Relaxed structures from a DFT study of these cases:
- an O vacancy with added 2 F near the interface of orthorhombic Hf0.5Zr0.5O2(100) on amorphous SiO2
- an O vacancy near the interface of orthorhombic Hf0.5Zr0.5O2(100) on amorphous SiO2

They can include metastable forms and reference structures, such as a clean host or a free molecule. Learned potentials proposed many of the starting structures, and made any amorphous part.

A periodic cell (F2Hf25O173Si37Zr25), relaxed in r2SCAN:
262
Lattice="11.3069 0 0 0.0483 11.343 0 0 0 25.8547" pbc="T T T"
O 9.68 7.987 0.005
O 11.185 10.271 0.036
O 6.729 1.062 0.146
O 2.865 6.009 0.167
O 4.931 7.653 0.233
O 9.304 1.868 0.268
O 0.333 6.771 0.318
O 7.255 8.833 0.258
O 4.873 4.114 0.4
O 2.444 10.926 0.376
Zr 2.424 1.843 0.946
Zr 9.109 4.113 0.942
Hf 1.087 4.963 0.936
Hf 3.552 9.31 1.081
Zr 11.296 8.602 1.187
Zr 4.642 5.838 1.294
Zr 6.836 10.694 1.27
Hf 10.464 0.609 1.437
Hf 5.912 2.773 1.351
Hf 8.231 7.395 1.403
O 8.801 10.732 1.736
O 4.256 1.585 1.767
O 10.914 3.677 1.821
O 6.593 6.192 1.855
O 1.858 8.438 1.889
O 7.691 3.315 2.422
O 2.029 3.416 2.429
O 5.327 10.079 2.404
O 0.942 1.088 2.463
O 8.896 5.605 2.586
O 9.918 7.921 2.56
O 6.489 1.021 2.733
O 3.22 5.585 2.675
O 4.16 7.918 2.669
O 11.041 10.232 2.687
O 0.705 6.114 2.939
O 5.293 4.016 3.005
O 7.49 8.664 2.97
O 3.014 10.712 3.016
O 9.789 1.616 3.108
Zr 4.603 0.508 3.616
Zr 0.268 2.852 3.618
Zr 2.423 7.323 3.628
Zr 7.061 5.112 3.652
Zr 9.275 9.692 3.727
Hf 7.951 1.813 4.017
Hf 3.431 4.077 4.024
Hf 10.311 6.295 4.019
Hf 5.657 8.584 3.965
Hf 1.262 10.883 3.983
O 3.485 1.985 4.438
O 10.333 4.232 4.518
O 5.828 6.524 4.473
O 1.253 8.793 4.511
O 8.089 11.1 4.511
O 0.508 1.284 5.039
O 5.069 10.334 5.022
O 7.301 3.554 5.064
O 2.752 5.812 5.138
O 9.576 8.088 5.061
O 1.68 3.557 5.234
O 8.475 5.824 5.231
O 6.175 1.301 5.312
O 3.95 8.073 5.276
O 10.72 10.383 5.274
O 4.685 4.254 5.718
O 0.185 6.516 5.726
O 6.971 8.806 5.673
O 2.483 11.081 5.707
O 9.166 2.008 5.768
Zr 2.319 1.803 6.291
Zr 9.116 4.078 6.312
Zr 4.572 6.341 6.299
Zr 0.08 8.63 6.282
Zr 6.848 10.898 6.279
Hf 10.383 0.635 6.619
Hf 8.122 7.419 6.595
Hf 3.657 9.678 6.614
Hf 5.867 2.881 6.662
Hf 1.368 5.132 6.675
O 6.426 6.234 7.126
O 8.692 10.821 7.148
O 4.155 1.739 7.155
O 10.949 3.978 7.189
O 1.925 8.56 7.16
O 0.843 1.129 7.617
O 5.415 10.226 7.638
O 7.63 3.441 7.735
O 3.147 5.663 7.721
O 9.89 7.949 7.655
O 11.054 10.211 7.832
O 6.547 1.165 7.948
O 1.993 3.4 7.937
O 8.774 5.689 7.866
O 4.273 7.985 7.896
O 7.511 8.557 8.334
O 3.084 10.821 8.341
O 9.781 1.742 8.444
O 5.24 3.948 8.436
O 0.751 6.271 8.362
Zr 6.926 5.228 8.944
Zr 2.514 7.436 8.914
Zr 9.202 9.749 8.851
Zr 4.766 0.653 8.962
Zr 0.201 2.877 8.989
Hf 1.266 10.836 9.145
Hf 10.209 6.397 9.195
Hf 7.925 1.956 9.346
Hf 5.7 8.706 9.305
Hf 3.417 4.032 9.374
O 5.668 6.609 9.724
O 1.221 8.775 9.716
O 3.495 1.962 9.911
O 10.309 4.362 9.853
O 8.246 11.279 9.907
O 0.661 1.193 10.151
O 5.231 10.473 10.215
O 2.716 5.841 10.3
O 9.605 8.165 10.255
O 10.696 10.398 10.335
O 7.291 3.716 10.435
O 8.409 5.991 10.443
O 6.193 1.466 10.595
O 1.605 3.545 10.629
O 3.858 8.232 10.645
O 7.033 8.947 10.944
O 0.051 6.594 11.031
O 2.386 10.805 11.031
O 4.621 4.316 11.086
O 9.15 2.193 11.16
Zr 11.315 8.712 11.382
Zr 4.431 6.438 11.509
Zr 2.284 1.458 11.582
Zr 9.007 4.282 11.551
Zr 6.849 10.996 11.603
Hf 10.083 0.46 11.659
Hf 1.225 5.248 11.851
Hf 8.22 7.578 11.877
Hf 5.826 3.039 12.154
O 6.366 6.44 12.205
F 1.771 8.282 12.385
O 4.205 1.634 12.549
O 10.88 3.973 12.509
O 8.607 10.953 12.494
O 0.306 1.489 12.624
Hf 3.391 9.627 12.559
O 2.925 5.928 12.912
O 9.898 8.2 12.905
O 11.084 10.294 12.916
O 8.781 5.843 13.035
O 5.133 10.577 13.028
O 6.518 1.267 13.191
O 1.976 3.269 13.243
O 7.436 3.865 13.241
O 4.616 7.837 13.245
F 2.512 0.205 13.274
Si 0.348 2.883 13.407
Si 6.105 7.306 13.623
O 7.285 8.36 13.557
Si 5.065 0.741 13.683
O 4.672 3.713 13.754
O 0.7 5.836 13.776
Si 10.36 9.31 14.022
Si 7.795 5.186 14.179
Si 3.222 3.551 14.397
Si 2.141 6.073 14.42
O 2.84 9.526 14.431
O 6.503 6.099 14.668
O 11.142 2.712 14.877
O 0.291 8.733 14.87
O 9.211 9.645 15.114
O 2.751 4.83 15.24
O 4.888 0.798 15.301
O 2.928 2.321 15.419
Si 1.819 8.799 15.404
O 8.678 4.991 15.52
O 2.328 7.268 15.466
O 0.385 0.283 15.998
Si 11.127 1.783 16.193
Si 4.171 1.861 16.337
O 9.492 7.376 16.442
O 9.559 1.626 16.554
O 5.071 3.205 16.569
Si 9.164 8.966 16.607
Si 9.412 5.785 16.737
O 1.685 9.498 16.871
O 10.82 5.032 17.04
Si 0.468 10.516 17.207
O 0.602 2.654 17.31
O 7.524 3.066 17.33
O 7.724 9.147 17.386
O 10.357 9.729 17.418
O 3.746 1.37 17.832
Si 8.749 2.172 17.836
Si 6.074 3.586 17.778
Si 11.119 3.828 18.103
O 8.669 5.587 18.146
O 6.13 5.156 18.189
O 0.668 0.064 18.538
O 8.184 0.902 18.639
O 9.776 3.099 18.69
Si 7.045 8.916 18.872
Si 7.367 5.821 19.039
O 5.607 2.718 19.06
O 5.432 9.037 19.17
Si 4.281 1.832 19.322
O 0.689 4.344 19.328
O 7.324 7.397 19.303
O 1.29 6.909 19.693
O 7.741 9.972 19.875
Si 8.427 0.056 19.986
O 0.581 9.387 20.04
Si 0.269 10.954 20.025
O 4.703 0.515 20.131
O 3.316 2.664 20.348
O 10.022 11.171 20.265
Si 1.175 5.442 20.372
O 3.085 8.733 20.445
O 7.501 5.085 20.465
Si 1.549 8.244 20.577
Si 4.692 8.788 20.616
O 2.641 5.097 20.924
O 0.982 0.451 21.15
O 7.889 0.931 21.206
O 5.093 4.375 21.181
Si 3.586 3.901 21.405
O 5.199 7.437 21.356
Si 4.684 0.156 21.717
Si 6.583 4.629 21.713
O 0.19 5.526 21.66
O 5.089 9.934 21.698
O 1.043 7.958 22.095
O 7.202 3.269 22.3
O 3.254 0.397 22.364
Si 7.206 1.671 22.431
Si 1.689 0.653 22.571
O 5.715 1.068 22.564
Si 0.445 6.628 22.829
O 6.484 5.769 22.862
Si 5.456 7.023 22.905
O 3.398 3.651 23.003
O 1.402 2.136 23.152
O 4.075 6.688 23.66
O 10.39 6.769 23.681
O 1.222 10.921 23.679
O 8.083 1.381 23.768
O 6.164 8.223 23.755
O 1.607 6.22 23.859
Si 2.525 2.852 24.12
Si 2.814 6.953 24.675
O 3.319 1.732 24.957
O 2.643 8.481 25.175
Si 7.927 1.894 25.27
Si 10.185 6.44 25.271
Si 5.87 8.678 25.26
Si 1.137 11.101 25.266
O 1.881 3.591 25.47
O 10.681 4.789 25.514
O 7.438 3.398 25.629
O 5.201 10.105 25.638
O 0.592 1.23 25.786
O 8.638 5.894 25.819

A periodic cell (F2Hf25O173Si37Zr25), relaxed in r2SCAN:
262
Lattice="11.3069 0 0 0.0483 11.343 0 0 0 25.8547" pbc="T T T"
O 11.157 10.271 0.013
O 6.711 1.059 0.155
O 2.848 6.002 0.152
O 9.286 1.882 0.298
O 0.312 6.781 0.278
O 4.91 7.664 0.268
O 7.231 8.844 0.254
O 4.858 4.105 0.379
O 2.413 10.909 0.374
Zr 2.399 1.833 0.949
Zr 9.086 4.117 0.935
Hf 1.064 4.97 0.912
Hf 3.521 9.299 1.079
Zr 11.255 8.603 1.162
Hf 5.891 2.767 1.343
Zr 4.615 5.819 1.28
Zr 6.801 10.688 1.28
Hf 10.447 0.602 1.431
Hf 8.193 7.399 1.382
O 8.773 10.732 1.732
O 4.232 1.597 1.776
O 10.892 3.688 1.814
O 6.562 6.198 1.844
O 1.82 8.435 1.853
O 7.661 3.315 2.416
O 2.003 3.405 2.424
O 5.288 10.077 2.416
O 0.911 1.091 2.456
O 9.872 7.93 2.533
O 3.171 5.579 2.632
O 8.856 5.604 2.564
O 6.461 1.018 2.737
O 4.09 7.939 2.726
O 11.016 10.232 2.683
O 0.659 6.13 2.87
O 5.265 4.041 2.979
O 7.445 8.674 2.971
O 2.984 10.74 3.017
O 9.765 1.616 3.103
Zr 4.579 0.505 3.625
Zr 0.236 2.851 3.604
Zr 7.028 5.131 3.64
Zr 2.331 7.307 3.603
Zr 9.231 9.707 3.713
Hf 7.927 1.819 4.009
Hf 3.414 4.076 3.987
Hf 10.259 6.314 3.983
Hf 5.606 8.597 3.994
Hf 1.24 10.895 3.987
O 3.483 1.992 4.45
O 10.315 4.255 4.504
O 5.813 6.544 4.475
O 1.25 8.831 4.488
O 8.061 11.112 4.523
O 0.483 1.287 5.04
O 7.276 3.572 5.047
O 9.534 8.1 5.031
O 2.751 5.809 5.075
O 5.028 10.356 5.062
O 1.66 3.544 5.197
O 8.442 5.849 5.223
O 6.155 1.32 5.32
O 10.691 10.389 5.277
O 3.97 8.085 5.394
O 0.23 6.571 5.568
O 9.143 2.028 5.749
O 4.672 4.272 5.697
O 6.94 8.854 5.69
O 2.465 11.099 5.731
Zr 0.044 8.647 6.248
Zr 2.316 1.804 6.289
Zr 9.082 4.096 6.285
Zr 4.539 6.324 6.314
Zr 6.814 10.925 6.307
Hf 10.353 0.651 6.615
Hf 1.357 5.139 6.567
Hf 8.065 7.467 6.59
Hf 5.862 2.905 6.653
Hf 3.626 9.694 6.703
O 1.864 8.633 7.136
O 4.134 1.818 7.193
O 10.919 4.024 7.168
O 6.377 6.313 7.155
O 8.658 10.856 7.16
O 0.803 1.205 7.624
O 9.827 8.023 7.606
O 7.617 3.47 7.718
O 3.076 5.698 7.651
O 5.394 10.255 7.721
O 8.74 5.716 7.838
O 6.499 1.217 7.949
O 1.988 3.444 7.92
O 11.008 10.281 7.877
O 0.645 6.384 8.048
O 4.119 8.079 8.126
O 9.767 1.818 8.397
O 5.258 4.047 8.414
O 7.471 8.561 8.404
O 3.038 10.96 8.377
Zr 0.199 2.951 8.936
Zr 2.225 7.434 8.883
Zr 9.15 9.805 8.914
Zr 4.739 0.684 8.991
Zr 6.915 5.302 8.96
Hf 10.156 6.52 9.094
Hf 1.197 10.98 9.176
Hf 7.937 1.973 9.311
Hf 3.468 4.07 9.355
Hf 5.636 8.731 9.429
O 1.342 9.046 9.721
O 5.71 6.659 9.825
O 8.092 11.282 9.826
O 10.568 4.604 9.923
O 3.54 2.025 9.987
O 0.581 1.334 10.205
O 2.849 5.882 10.219
O 9.658 8.174 10.247
O 7.358 3.772 10.401
O 8.479 6.028 10.433
O 0.528 6.914 10.365
O 10.648 10.49 10.439
O 5.095 10.55 10.365
O 6.223 1.546 10.627
O 1.659 3.623 10.56
O 9.275 2.3 11.015
O 4.099 8.314 11.004
O 7.053 9.009 11.047
O 4.662 4.28 11.124
O 2.216 11.016 11.174
Zr 11.336 8.73 11.401
Zr 9.122 4.324 11.512
Hf 1.094 5.396 11.496
Zr 2.205 1.704 11.622
Zr 4.417 6.391 11.66
Zr 6.887 11.048 11.672
Hf 10.296 0.669 11.786
Hf 8.135 7.566 11.949
Hf 6.06 3.077 12.082
F 1.881 8.484 12.214
O 6.404 6.205 12.262
Hf 3.481 9.862 12.313
O 8.566 0.027 12.495
O 10.988 4.146 12.454
F 0.041 6.808 12.634
O 0.424 1.832 12.689
O 2.55 5.937 12.787
O 9.659 8.606 12.783
O 3.59 0.755 12.966
O 8.877 5.834 13.042
O 11.087 10.536 13.047
O 6.209 1.254 13.114
O 7.733 3.71 13.215
O 5.348 10.328 13.189
O 2.209 3.23 13.26
O 4.786 3.284 13.609
O 4.6 7.214 13.601
Si 0.522 3.372 13.665
O 7.235 8.067 13.708
Si 4.968 0.479 13.826
Si 6.15 6.904 13.788
Si 10.281 9.496 14.011
Si 8.064 5.017 14.211
O 2.76 9.646 14.174
Si 3.423 3.473 14.39
Si 2.172 5.84 14.427
O 0.863 4.878 14.457
O 0.212 8.732 14.699
O 11.011 2.647 14.842
O 6.688 5.706 14.763
O 3.365 4.938 15.045
Si 1.78 8.802 15.132
O 2.148 7.225 15.209
O 9.171 9.712 15.17
O 4.897 0.674 15.443
O 2.999 2.368 15.503
O 9.009 4.894 15.508
O 0.402 0.282 15.967
Si 11.097 1.766 16.168
Si 4.214 1.817 16.411
O 9.555 7.371 16.422
O 9.562 1.547 16.634
O 5.157 3.14 16.583
Si 9.223 8.959 16.627
O 1.732 9.454 16.635
Si 9.544 5.787 16.769
Si 0.571 10.471 17.122
O 10.944 5.108 17.221
O 0.603 2.637 17.275
O 7.585 3.109 17.361
O 7.804 9.123 17.444
O 10.46 9.693 17.396
Si 6.119 3.583 17.803
O 3.758 1.375 17.904
Si 8.774 2.174 17.887
O 8.665 5.595 18.096
Si 11.191 3.794 18.152
O 6.139 5.155 18.212
O 0.933 11.284 18.48
O 8.121 0.958 18.713
O 9.825 3.094 18.721
Si 7.114 8.902 18.923
Si 7.399 5.812 19.039
O 5.646 2.721 19.088
O 5.498 9.03 19.206
Si 4.328 1.83 19.375
O 0.804 4.219 19.389
O 7.374 7.379 19.359
O 1.325 6.843 19.689
O 7.827 9.961 19.915
Si 0.371 10.908 19.95
Si 8.501 0.056 19.991
O 0.582 9.324 20.037
O 10.127 11.23 20.077
O 4.761 0.504 20.161
O 3.362 2.649 20.407
Si 1.227 5.384 20.393
O 3.109 8.696 20.422
O 7.547 5.05 20.454
Si 1.573 8.192 20.559
Si 4.716 8.76 20.625
O 2.692 5.093 20.981
O 1.063 0.385 21.113
O 5.141 4.352 21.219
O 8.051 0.862 21.293
O 5.211 7.405 21.368
Si 3.633 3.89 21.452
Si 4.729 0.13 21.74
Si 6.643 4.603 21.717
O 0.208 5.481 21.656
O 5.093 9.9 21.721
O 1.07 7.915 22.081
O 7.266 3.234 22.285
O 3.304 0.394 22.397
Si 7.282 1.636 22.443
Si 1.728 0.629 22.549
O 5.793 1.025 22.563
Si 0.45 6.596 22.815
O 6.536 5.753 22.862
Si 5.476 6.984 22.913
O 3.437 3.637 23.047
O 1.43 2.118 23.119
O 4.099 6.636 23.673
O 10.387 6.753 23.654
O 1.229 10.916 23.664
O 8.12 1.365 23.805
O 6.153 8.197 23.773
O 1.609 6.192 23.85
Si 2.526 2.831 24.124
Si 2.816 6.936 24.655
O 3.303 1.708 24.972
O 2.656 8.468 25.143
Si 10.161 6.44 25.245
Si 1.117 11.098 25.25
Si 7.916 1.89 25.29
Si 5.841 8.677 25.266
O 1.863 3.574 25.464
O 10.656 4.789 25.501
O 7.417 3.396 25.625
O 5.175 10.107 25.641
O 0.569 1.223 25.775
O 8.613 5.896 25.803
O 9.648 7.986 25.83

A periodic cell (F2Hf25O173Si37Zr25, charge -1, net moment 1 μB), relaxed in r2SCAN:
262
Lattice="11.3069 0 0 0.0483 11.343 0 0 0 25.8547" pbc="T T T"
O 9.682 7.987 0.006
O 11.185 10.267 0.032
O 6.727 1.062 0.147
O 2.868 6.009 0.164
O 4.935 7.648 0.231
O 9.304 1.871 0.266
O 0.341 6.778 0.311
O 7.258 8.837 0.254
O 4.875 4.119 0.395
O 2.443 10.928 0.373
Zr 2.417 1.847 0.955
Zr 9.108 4.117 0.951
Hf 1.089 4.973 0.959
Hf 3.553 9.318 1.095
Zr 11.296 8.604 1.195
Zr 4.641 5.839 1.306
Zr 6.837 10.696 1.278
Hf 10.461 0.612 1.442
Hf 5.905 2.778 1.356
Hf 8.228 7.397 1.406
O 8.8 10.739 1.73
O 4.25 1.588 1.761
O 10.912 3.676 1.821
O 6.595 6.194 1.852
O 1.861 8.437 1.881
O 7.687 3.315 2.421
O 2.023 3.416 2.428
O 5.32 10.077 2.4
O 0.942 1.088 2.459
O 8.895 5.606 2.582
O 9.915 7.922 2.561
O 6.479 1.023 2.731
O 3.204 5.583 2.671
O 4.159 7.912 2.663
O 11.037 10.235 2.682
O 0.697 6.112 2.928
O 5.287 4.028 2.995
O 7.487 8.673 2.959
O 3.011 10.707 3.001
O 9.785 1.618 3.105
Zr 4.597 0.508 3.624
Zr 0.265 2.852 3.628
Zr 2.426 7.326 3.64
Zr 7.06 5.115 3.66
Zr 9.276 9.692 3.737
Hf 7.946 1.812 4.024
Hf 3.428 4.08 4.033
Hf 10.309 6.297 4.027
Hf 5.656 8.584 3.969
Hf 1.259 10.881 3.986
O 3.483 1.99 4.426
O 10.33 4.233 4.514
O 5.826 6.528 4.465
O 1.244 8.793 4.496
O 8.084 11.1 4.503
O 0.505 1.282 5.034
O 5.069 10.334 5.017
O 7.298 3.557 5.061
O 2.747 5.814 5.139
O 9.571 8.089 5.06
O 1.678 3.555 5.233
O 8.474 5.825 5.225
O 6.175 1.303 5.308
O 3.942 8.077 5.258
O 10.721 10.385 5.267
O 4.687 4.255 5.709
O 0.189 6.516 5.715
O 6.967 8.803 5.665
O 2.493 11.087 5.684
O 9.162 2.006 5.763
Zr 2.311 1.798 6.3
Zr 9.11 4.079 6.321
Zr 4.564 6.349 6.31
Zr 0.078 8.631 6.293
Zr 6.845 10.898 6.288
Hf 10.373 0.63 6.629
Hf 8.113 7.416 6.605
Hf 3.65 9.676 6.62
Hf 5.862 2.884 6.665
Hf 1.361 5.131 6.685
O 4.156 1.75 7.14
O 6.427 6.222 7.116
O 1.926 8.575 7.144
O 8.692 10.809 7.137
O 10.945 3.972 7.183
O 0.834 1.128 7.612
O 5.407 10.227 7.631
O 7.627 3.437 7.735
O 3.147 5.651 7.722
O 9.887 7.943 7.653
O 11.052 10.21 7.829
O 6.543 1.162 7.941
O 1.987 3.396 7.937
O 8.771 5.684 7.862
O 4.29 7.977 7.87
O 0.737 6.276 8.345
O 7.493 8.555 8.324
O 3.076 10.862 8.311
O 9.771 1.736 8.438
O 5.231 3.947 8.432
Zr 6.919 5.224 8.948
Zr 2.51 7.433 8.919
Zr 9.204 9.732 8.856
Zr 4.755 0.658 8.955
Zr 0.196 2.863 8.99
Hf 10.205 6.384 9.202
Hf 1.271 10.804 9.159
Hf 5.691 8.704 9.304
Hf 7.918 1.947 9.352
Hf 3.409 4.036 9.376
O 5.66 6.609 9.722
O 1.22 8.77 9.716
O 10.287 4.341 9.844
O 3.491 1.972 9.901
O 8.22 11.272 9.894
O 0.654 1.174 10.151
O 5.231 10.477 10.199
O 2.686 5.833 10.317
O 9.565 8.147 10.253
O 10.664 10.393 10.33
O 7.271 3.708 10.442
O 8.394 5.979 10.447
O 6.181 1.466 10.599
O 1.592 3.53 10.634
O 3.864 8.257 10.676
O 7.016 8.941 10.949
O 0.036 6.572 11.024
O 2.429 10.82 11.007
O 4.612 4.311 11.084
O 9.144 2.184 11.157
Zr 11.296 8.687 11.381
Zr 8.998 4.273 11.546
Zr 4.414 6.44 11.501
Zr 2.281 1.459 11.571
Zr 6.84 10.989 11.594
Hf 10.084 0.45 11.66
Hf 1.223 5.241 11.852
Hf 8.211 7.574 11.878
Hf 5.821 3.039 12.149
O 6.353 6.432 12.209
F 1.763 8.268 12.4
O 10.869 3.974 12.514
Hf 3.378 9.616 12.54
O 8.593 10.954 12.489
O 0.305 1.496 12.619
O 4.194 1.642 12.553
O 2.918 5.925 12.926
O 9.869 8.217 12.922
O 11.071 10.323 12.932
O 8.775 5.845 13.038
O 5.117 10.578 13.019
O 6.507 1.267 13.195
O 1.966 3.281 13.25
O 7.428 3.862 13.25
F 2.496 0.201 13.262
O 4.602 7.836 13.254
Si 0.341 2.885 13.402
Si 6.09 7.303 13.621
O 7.269 8.358 13.563
Si 5.052 0.739 13.674
O 4.664 3.719 13.761
O 0.686 5.843 13.783
Si 10.349 9.33 14.019
Si 7.785 5.19 14.174
Si 3.213 3.564 14.397
Si 2.127 6.078 14.422
O 2.835 9.53 14.431
O 6.495 6.1 14.673
O 11.131 2.712 14.874
O 0.275 8.753 14.882
O 9.202 9.668 15.122
O 4.874 0.795 15.297
O 2.739 4.836 15.25
O 2.919 2.332 15.424
Si 1.81 8.807 15.397
O 8.669 4.998 15.521
O 2.307 7.273 15.474
O 0.386 0.29 16.002
Si 11.127 1.789 16.191
Si 4.165 1.862 16.327
O 9.485 7.388 16.448
O 9.562 1.625 16.568
O 5.075 3.2 16.566
Si 9.16 8.98 16.604
Si 9.406 5.796 16.73
O 1.681 9.502 16.873
O 10.815 5.045 17.038
Si 0.466 10.52 17.205
O 0.599 2.664 17.308
O 7.527 3.07 17.338
O 7.719 9.16 17.387
O 10.351 9.738 17.427
O 3.744 1.377 17.83
Si 8.754 2.179 17.845
Si 6.073 3.587 17.773
Si 11.119 3.841 18.097
O 8.667 5.594 18.144
O 6.126 5.158 18.182
O 0.665 0.071 18.538
O 8.184 0.915 18.657
O 9.78 3.111 18.695
Si 7.042 8.924 18.869
Si 7.363 5.826 19.029
O 5.605 2.725 19.06
O 5.431 9.052 19.176
Si 4.279 1.839 19.318
O 0.692 4.36 19.321
O 7.311 7.402 19.294
O 1.3 6.92 19.696
O 7.747 9.971 19.877
Si 8.428 0.056 19.995
O 0.588 9.398 20.042
Si 0.271 10.964 20.025
O 4.702 0.523 20.13
O 3.315 2.67 20.348
O 10.024 11.174 20.273
Si 1.18 5.452 20.371
O 7.496 5.093 20.457
O 3.089 8.745 20.46
Si 1.552 8.254 20.584
Si 4.697 8.801 20.624
O 2.644 5.101 20.921
O 0.98 0.464 21.151
O 7.885 0.915 21.222
O 5.093 4.375 21.187
Si 3.584 3.903 21.409
O 5.206 7.449 21.359
Si 4.682 0.17 21.718
Si 6.585 4.634 21.709
O 0.194 5.534 21.657
O 5.095 9.949 21.703
O 1.035 7.967 22.096
O 7.214 3.274 22.285
O 3.248 0.407 22.358
Si 7.205 1.678 22.436
Si 1.685 0.663 22.575
O 5.706 1.091 22.563
Si 0.447 6.633 22.833
O 6.491 5.774 22.857
Si 5.46 7.028 22.909
O 3.391 3.655 23.005
O 1.396 2.147 23.151
O 4.08 6.684 23.656
O 10.393 6.767 23.682
O 1.22 10.928 23.677
O 8.078 1.389 23.771
O 6.166 8.228 23.757
O 1.617 6.226 23.851
Si 2.518 2.858 24.129
Si 2.821 6.957 24.679
O 3.311 1.732 24.954
O 2.653 8.486 25.166
Si 7.924 1.898 25.278
Si 10.188 6.442 25.277
Si 5.87 8.679 25.266
Si 1.135 11.103 25.269
O 1.879 3.596 25.477
O 10.684 4.795 25.523
O 7.436 3.403 25.63
O 5.2 10.107 25.638
O 0.588 1.23 25.783
O 8.638 5.896 25.816
